Relaxed structures from a DFT study of an N vacancy near the interface of Si3N4 on the polar faces of GaN

They can include metastable forms and reference structures, such as a clean host or a free molecule. Learned potentials proposed many of the starting structures, and made any amorphous part.

A periodic cell (Ga150H42N291Si100, net moment 1 μB), relaxed in HSE06:
583
Lattice="11.0371 11.4701 0 -11.9201 11.4701 0 -0.2932 -0.2245 23.9293" pbc="T T T"
H -4.296 10.332 0.022
H 7.245 10.287 0.026
N -1.678 12.619 0.302
N 9.723 12.7 0.448
N 0.031 6.627 0.54
N -0.411 18.093 0.54
N -2.725 15.89 0.642
N -2.294 4.408 0.685
N 0.768 3.566 0.839
N 2.168 8.854 0.839
N -0.936 9.626 0.794
N -7.151 11.102 0.789
N 4.308 11.086 0.774
N 6.553 13.433 0.82
N -8.057 14.185 0.848
N 3.396 14.184 0.832
N 0.318 15.032 0.819
N -5.784 16.451 0.764
N 5.689 16.451 0.761
N 1.731 20.33 0.844
N -1.379 21.101 0.794
N 3.059 5.774 0.89
N -3.175 7.36 0.929
N -6.213 8.082 0.902
N 5.267 8.077 0.902
N -10.225 11.904 0.869
N 1.255 11.898 0.872
N -4.852 13.469 0.936
N 2.613 17.247 0.886
N -3.613 18.815 0.935
N -4.067 10.412 1.002
N 7.419 10.395 1.013
Ga -3.045 13.926 1.15
Ga -2.246 10.975 1.283
Ga 9.232 10.968 1.32
Ga -0.045 13.144 1.333
Ga 8.298 13.97 1.254
Ga 0.406 1.681 1.364
Ga -0.525 4.875 1.416
Ga 4.756 6.261 1.421
Ga 1.781 7.028 1.369
Ga -1.344 7.838 1.354
Ga 0.841 10.18 1.395
Ga 6.09 11.736 1.449
Ga 5.247 14.643 1.407
Ga -6.204 14.658 1.443
Ga -0.982 16.322 1.417
Ga 4.31 17.733 1.417
Ga 1.335 18.498 1.368
Ga -1.783 19.301 1.35
Ga 0.401 21.653 1.398
Ga 2.59 4.08 1.473
Ga -3.635 5.563 1.456
Ga -7.556 9.347 1.499
Ga 3.918 9.338 1.494
Ga -5.364 11.761 1.491
Ga -8.534 12.375 1.463
Ga 2.94 12.372 1.457
Ga 2.135 15.55 1.458
Ga -4.062 17.009 1.454
Ga -4.477 8.623 1.559
Ga 7.003 8.605 1.565
N 0.35 1.742 3.341
N -0.518 4.839 3.338
N -1.382 7.863 3.317
N 9.216 10.932 3.301
N -2.283 10.983 3.28
N -0.116 13.215 3.324
N 8.352 13.976 3.272
N -1.011 16.259 3.346
N -1.822 19.302 3.314
N 2.564 4 3.415
N -3.609 5.554 3.378
N 4.812 6.315 3.392
N 1.684 7.091 3.355
N -7.572 9.371 3.419
N 3.904 9.364 3.414
N 0.804 10.125 3.368
N -5.377 11.705 3.441
N 6.088 11.658 3.403
N -8.448 12.418 3.416
N 3.025 12.419 3.409
N -6.276 14.734 3.399
N 5.205 14.731 3.368
N 2.113 15.468 3.403
N -4.045 16.967 3.379
N 4.367 17.789 3.388
N 1.228 18.547 3.356
N 0.366 21.588 3.37
N -4.481 8.626 3.465
N 7.004 8.593 3.469
Ga -1.901 12.787 3.939
Ga 0.794 3.512 4
Ga -2.274 4.27 3.981
Ga 3.017 5.807 3.984
Ga -0.062 6.61 4.018
Ga -3.135 7.341 4.017
Ga 2.114 8.864 4.024
Ga -0.964 9.674 3.974
Ga -4.029 10.44 4.018
Ga 7.452 10.416 4.008
Ga -10.245 11.918 3.989
Ga 1.221 11.926 3.98
Ga 9.644 12.704 3.993
Ga 6.565 13.463 3.954
Ga -8.033 14.202 4.046
Ga 3.45 14.205 4.027
Ga 0.343 14.975 3.993
Ga -2.774 15.618 4.022
Ga -5.827 16.501 4.038
Ga 5.655 16.5 4.02
Ga 2.573 17.272 3.977
Ga -0.52 18.042 4.019
Ga -3.569 18.773 4.019
Ga 1.671 20.323 4.024
Ga -1.397 21.106 3.979
Ga -6.254 8.086 4.061
Ga 5.224 8.082 4.061
Ga -7.137 11.165 4.074
Ga 4.337 11.158 4.058
Ga -4.906 13.508 4.057
N -2.272 4.274 5.932
N -0.965 9.655 5.933
N -1.851 12.706 5.937
N 6.559 13.454 5.928
N 2.573 17.272 5.945
N -1.401 21.11 5.939
N -1.393 1.22 5.957
N 0.798 3.511 5.956
N 3.012 5.805 5.951
N -0.076 6.585 5.964
N -3.144 7.344 5.958
N -6.259 8.094 5.994
N 5.218 8.095 5.995
N 2.121 8.876 5.972
N -4.036 10.414 5.969
N 7.447 10.409 5.96
N -7.149 11.154 6.014
N 4.335 11.159 6
N -10.241 11.924 5.964
N 1.233 11.93 5.956
N -4.948 13.451 6.013
N -8.034 14.212 5.994
N 3.453 14.212 5.977
N 0.358 14.98 5.95
N -2.717 15.74 5.974
N -5.817 16.501 5.978
N 5.667 16.501 5.961
N -0.518 18.043 5.964
N -3.586 18.803 5.96
N 1.679 20.339 5.972
Ga 0.371 1.73 6.624
Ga -2.723 2.491 6.583
Ga 2.562 4.025 6.606
Ga -0.509 4.79 6.591
Ga -3.602 5.552 6.563
Ga 4.772 6.301 6.607
Ga 1.703 7.086 6.594
Ga -1.385 7.883 6.599
Ga -4.482 8.623 6.582
Ga 6.998 8.62 6.578
Ga -7.596 9.364 6.617
Ga 3.887 9.371 6.613
Ga -10.679 10.146 6.62
Ga 0.798 10.154 6.616
Ga -2.274 10.922 6.605
Ga 9.209 10.907 6.61
Ga -5.379 11.664 6.63
Ga 6.112 11.676 6.597
Ga -8.486 12.432 6.634
Ga 2.994 12.435 6.617
Ga -0.08 13.202 6.612
Ga -3.174 13.958 6.614
Ga -6.274 14.722 6.628
Ga 5.225 14.711 6.589
Ga 2.126 15.491 6.596
Ga -0.948 16.253 6.6
Ga -4.049 17.02 6.582
Ga 4.334 17.766 6.598
Ga 1.261 18.548 6.592
Ga -1.826 19.34 6.603
N -2.726 2.495 8.536
N -0.495 4.791 8.543
N -3.605 5.564 8.501
N -6.697 6.286 8.546
N 1.709 7.087 8.536
N -1.378 7.905 8.549
N -4.489 8.625 8.525
N 6.991 8.624 8.522
N 5.22 14.705 8.54
N -4.051 17.034 8.517
N 1.267 18.554 8.535
N 0.381 1.727 8.597
N 2.567 4.019 8.564
N 4.779 6.288 8.553
N -7.595 9.352 8.556
N 3.886 9.355 8.552
N -10.67 10.144 8.592
N 0.808 10.147 8.587
N -2.273 10.911 8.57
N 9.208 10.906 8.571
N -5.384 11.656 8.585
N 6.101 11.663 8.559
N -8.483 12.433 8.588
N 2.997 12.434 8.573
N -0.064 13.196 8.59
N -3.171 13.963 8.562
N -6.269 14.71 8.572
N 2.129 15.486 8.555
N -0.935 16.257 8.551
N -1.819 19.37 8.553
Ga -2.281 4.299 9.128
Ga -0.062 6.601 9.138
Ga -3.151 7.352 9.122
Ga -6.251 8.078 9.143
Ga 5.228 8.081 9.144
Ga -2.722 15.769 9.137
Ga -0.502 18.067 9.142
Ga -3.593 18.823 9.128
Ga -1.4 1.226 9.193
Ga 0.824 3.514 9.242
Ga -5.357 5.015 9.155
Ga 3.005 5.8 9.204
Ga -9.354 8.854 9.222
Ga 2.127 8.858 9.219
Ga -4.04 10.393 9.197
Ga 7.436 10.395 9.188
Ga -7.172 11.135 9.19
Ga 4.313 11.14 9.175
Ga -1.84 12.696 9.202
Ga -4.939 13.446 9.2
Ga 6.545 13.447 9.185
Ga -8.038 14.218 9.23
Ga 3.449 14.218 9.212
Ga 0.386 14.981 9.24
Ga -5.802 16.49 9.174
Ga 2.565 17.267 9.198
Ga -0.94 9.679 9.281
Ga -10.223 11.908 9.285
Ga 1.257 11.912 9.275
Ga -1.382 21.145 9.284
N -3.139 7.372 11.037
N -3.58 18.844 11.042
N -1.42 1.24 11.133
N -2.284 4.336 11.052
N -5.341 4.979 11.107
N 3.001 5.801 11.15
N -0.065 6.632 11.058
N -6.237 8.042 11.079
N 5.243 8.042 11.081
N -7.206 11.086 11.124
N 4.277 11.088 11.112
N -1.86 12.71 11.141
N -2.725 15.808 11.061
N -5.783 16.451 11.122
N 2.56 17.27 11.144
N -0.505 18.101 11.062
N 0.824 3.527 11.238
N -9.339 8.828 11.18
N 2.142 8.829 11.176
N -4.053 10.39 11.166
N 7.425 10.391 11.159
N -4.934 13.428 11.167
N 6.548 13.429 11.153
N -8.032 14.223 11.183
N 3.451 14.224 11.167
N 0.385 14.995 11.237
N -0.929 9.739 11.316
N -10.21 11.892 11.264
N 1.271 11.894 11.256
N -1.372 21.208 11.318
Ga -2.709 2.561 11.697
Ga -0.523 4.865 11.652
Ga -3.611 5.618 11.715
Ga -6.684 6.245 11.706
Ga 4.792 6.248 11.714
Ga -1.392 7.893 11.732
Ga -4.484 8.58 11.707
Ga 6.995 8.583 11.708
Ga 3.927 9.277 11.747
Ga -5.449 11.623 11.723
Ga 6.031 11.625 11.715
Ga -3.151 14.031 11.701
Ga -0.962 16.334 11.655
Ga -4.052 17.09 11.723
Ga -1.833 19.363 11.735
Ga 0.347 1.71 11.847
Ga 1.669 7.05 11.816
Ga -7.554 9.274 11.751
Ga -0.09 13.179 11.846
Ga -6.26 14.683 11.782
Ga 5.221 14.683 11.771
Ga 1.229 18.518 11.818
Ga 2.599 4.051 11.928
Ga -2.354 10.997 11.868
Ga 9.124 10.998 11.862
Ga -8.439 12.427 11.87
Ga 3.044 12.429 11.856
Ga 2.162 15.519 11.921
Ga -10.555 10.1 12.008
Ga 0.926 10.101 12.001
H 0.206 1.519 13.39
H 3.297 12.579 13.44
H -0.228 12.988 13.39
N -2.531 2.946 13.549
H -8.188 12.576 13.453
N -0.682 5.192 13.585
N -3.395 5.765 13.63
N -6.462 6.088 13.6
N 5.014 6.089 13.609
N -1.487 7.807 13.629
N -4.498 8.268 13.595
N 6.982 8.27 13.597
N -5.814 11.48 13.558
N 5.669 11.48 13.55
N -2.977 14.418 13.552
N -1.123 16.664 13.589
N -3.835 17.239 13.638
N -1.926 19.28 13.631
N 1.395 7.126 13.739
N -7.424 8.668 13.743
N 4.059 8.668 13.741
N 0.955 18.597 13.741
N 2.949 4.273 13.805
N 2.511 15.743 13.798
N 1.575 9.807 13.95
N -2.895 11.466 13.939
N 8.587 11.465 13.938
N -6.345 14.593 13.88
N 5.137 14.593 13.869
H -0.016 4.529 14.007
N -9.915 9.809 13.961
H -0.456 16.002 14.01
Si -2.323 4.566 14.078
Si -3.081 7.405 14.149
H -7.215 9.601 14.127
H 4.264 9.601 14.125
H -5.375 14.848 14.095
H 6.107 14.847 14.084
Si -2.764 16.038 14.081
Si -5.986 7.597 14.193
Si 5.496 7.598 14.197
Si -3.52 18.879 14.153
Si -0.222 6.828 14.263
Si -0.663 18.301 14.265
Si -7.369 16.108 14.365
Si 4.114 16.108 14.357
H 0.456 2.654 14.465
Si 2.384 8.329 14.478
H -2.155 10.972 14.486
H 9.325 10.971 14.486
H 0.021 14.126 14.459
Si 1.938 19.803 14.483
Si -4.517 11.178 14.626
Si 6.963 11.177 14.621
Si -6.309 12.805 14.592
Si 5.172 12.804 14.585
Si -3.077 13.184 14.713
Si 8.403 13.182 14.713
N 0.557 3.396 15.16
Si 0.911 10.593 15.243
N 0.122 14.865 15.156
Si 2.178 3.907 15.276
Si -10.577 10.595 15.257
N -4.655 12.842 15.292
N 6.825 12.841 15.286
Si 1.742 15.379 15.271
N -10.392 12.272 15.512
N 1.096 12.269 15.497
N -2.27 4.319 15.744
N -0.792 10.643 15.658
N -2.708 15.788 15.746
N -1.241 22.117 15.68
N 2.935 14.211 15.845
N -1.371 1.834 15.908
N -5.787 7.643 15.903
N 5.698 7.642 15.907
N -3.013 7.846 15.856
N -4.888 10.169 15.928
N 6.592 10.171 15.925
N -7.257 11.936 15.909
N 4.226 11.935 15.902
N -1.806 13.303 15.898
N -8.551 14.209 15.853
N -3.449 19.324 15.858
N -0.392 6.775 16.011
N -0.829 18.253 16.014
N -7.218 16.298 16.095
N 4.267 16.299 16.086
Si -0.861 3.457 16.173
N -8.674 8.039 16.173
N 2.81 8.034 16.168
Si -1.296 14.926 16.169
Si -0.092 0.804 16.283
Si -0.526 12.27 16.262
Si -8.894 12.647 16.285
Si 2.591 12.647 16.274
H -2.435 5.105 16.357
N 1.95 5.25 16.407
Si -4.442 8.58 16.436
Si 7.04 8.585 16.438
H -2.864 16.576 16.359
N 1.514 16.721 16.403
Si -1.673 7.574 16.893
Si -7.101 7.926 16.9
Si 4.381 7.924 16.9
N -10.186 10.027 16.897
N 1.296 10.021 16.883
Si -6.204 10.862 16.919
Si 5.278 10.864 16.916
Si -2.111 19.051 16.897
Si -7.387 14.808 16.989
Si 4.101 14.808 16.98
H -5.507 13.518 17.069
H 5.98 13.516 17.064
Si 3.443 5.391 17.208
Si 0.492 5.746 17.154
Si 3.01 16.861 17.202
Si 0.056 17.219 17.152
Si -0.357 10.191 17.279
Si -0.8 21.668 17.299
N -7.231 9.575 17.523
N 4.249 9.574 17.517
N -0.409 4.21 17.615
Si -8.964 9.162 17.599
Si 2.516 9.159 17.591
N -0.845 15.684 17.608
N -6.232 13.823 17.723
N 5.254 13.821 17.715
H -5.105 17.523 17.844
H -4.665 6.049 17.851
N -1.166 8.907 17.922
N -9.326 12.823 17.93
N 2.156 12.826 17.917
N -1.613 20.383 17.935
N -0.138 0.314 18.005
N -0.572 11.78 17.977
N -2.075 6.428 18.091
N 4.065 6.696 18.102
N -4.396 8.762 18.149
N -2.514 17.9 18.089
N 3.626 18.166 18.1
N 3.499 4 18.209
N 7.088 8.768 18.151
N -5.076 11.586 18.173
N 6.408 11.588 18.172
N 3.071 15.472 18.201
H -9.873 12.083 18.34
H 1.61 12.086 18.33
N 0.607 6.743 18.585
H -3.168 13.615 18.62
N 0.168 18.217 18.585
H 8.3 13.613 18.695
Si -3.544 5.992 18.803
Si -3.984 17.463 18.797
Si -4.107 10.356 18.87
Si 7.373 10.36 18.877
Si -9.239 14.195 18.945
Si 2.249 14.197 18.931
Si -1.855 15.36 19.04
N -1.821 2.208 19.125
Si -1.411 3.889 19.053
N -2.269 13.677 19.086
Si -6.018 12.743 19.151
Si 5.465 12.747 19.151
N -3.116 4.427 19.345
N -9.362 8.846 19.335
N 2.118 8.841 19.326
N -3.561 15.896 19.334
Si -1.105 0.684 19.423
Si -0.905 6.512 19.375
Si -1.547 12.155 19.381
Si -1.346 17.982 19.374
N -2.491 10.669 19.462
N 8.984 10.673 19.497
Si -1.362 9.296 19.62
Si -1.805 20.768 19.635
Si -4.973 8.122 19.715
Si 6.509 8.123 19.715
Si 4.281 6.275 19.821
Si 3.84 17.744 19.821
Si 1.608 7.263 19.933
Si 1.167 18.735 19.935
N 1.312 3.028 19.976
N -6.934 11.398 19.958
N 4.549 11.396 19.952
N 0.881 14.505 19.956
N -0.54 4.977 20.077
N -8.091 13.754 20.12
N 3.395 13.751 20.107
N -0.982 16.443 20.068
N -6.49 16.367 20.174
N 4.991 16.371 20.179
N -4.415 18.329 20.247
N 2.569 5.86 20.271
N -3.974 6.862 20.252
N -1.577 7.777 20.311
N -6.579 7.922 20.269
N 4.903 7.922 20.267
N -4.833 9.749 20.312
N 6.648 9.751 20.315
N 2.128 17.33 20.267
N -2.017 19.245 20.313
Si -4.362 4.045 20.44
N -5.512 13.942 20.369
N 5.967 13.948 20.363
Si -4.808 15.516 20.429
N -9.771 11.788 20.514
N 1.713 11.786 20.49
Si 1.133 4.657 20.615
N -0.017 9.889 20.569
Si -9.752 10.061 20.579
Si 1.727 10.06 20.563
Si 0.693 16.128 20.605
N -0.46 21.361 20.585
Si -6.689 9.735 20.802
Si 4.791 9.737 20.798
Si -8.137 12.196 20.808
Si 3.343 12.193 20.795
Si -7.017 14.829 20.76
Si 4.463 14.829 20.755
Si 0.704 13.072 21.026
N -0.479 0.935 21.143
Si 1.141 1.6 21.061
H -0.374 10.709 21.072
N -0.911 12.409 21.074
H -0.818 22.172 21.102
Si -2.778 7.381 21.467
N 0.698 7.36 21.546
H 0.153 8.219 21.494
Si -3.22 18.845 21.465
N 0.26 18.83 21.547
H -0.288 19.687 21.495
N -8.329 9.889 21.674
N 3.148 9.885 21.661
Si -4.206 10.097 21.907
Si 7.27 10.091 21.914
N -3.548 11.759 22.062
H -4.363 12.373 22.104
N -4.112 4.301 22.177
N 7.936 11.748 22.153
N -4.553 15.772 22.163
N 0.778 4.828 22.324
N 8.208 8.742 22.321
N -3.263 8.754 22.32
N 0.336 16.295 22.314
N -2.366 17.499 22.345
N -1.93 6.029 22.36
N -5.937 10.146 22.399
N 5.537 10.144 22.398
Si -2.088 12.703 22.434
N -7.392 15.098 22.417
N 4.077 15.096 22.41
Si -1.665 1.256 22.508
N 1.687 2.301 22.547
N -1.351 3.032 22.53
H 7.132 12.292 22.481
N -7.83 12.408 22.482
N 3.637 12.403 22.471
N 1.234 13.763 22.523
N -1.796 14.493 22.491
H -5.994 6.112 22.563
H 5.494 6.114 22.567
Si -0.165 6.233 22.642
Si -0.603 17.7 22.641
Si -2.506 4.397 22.839
Si -2.94 15.868 22.807
Si -6.126 16.188 22.941
Si 5.344 16.186 22.939
Si 0.387 3.352 23.046
Si -7.409 10.829 22.964
Si 4.058 10.823 22.953
Si 2.984 13.868 23.04
Si -0.066 14.813 23.025
Si -8.48 13.874 23.055
H 1.928 8.632 23.749
H -1.293 9.39 23.705
H -1.743 20.86 23.705
H -3.516 7.292 23.849
H -6.469 7.911 23.814
H 5.014 7.905 23.814
H 1.492 20.106 23.754
H -3.958 18.737 23.854
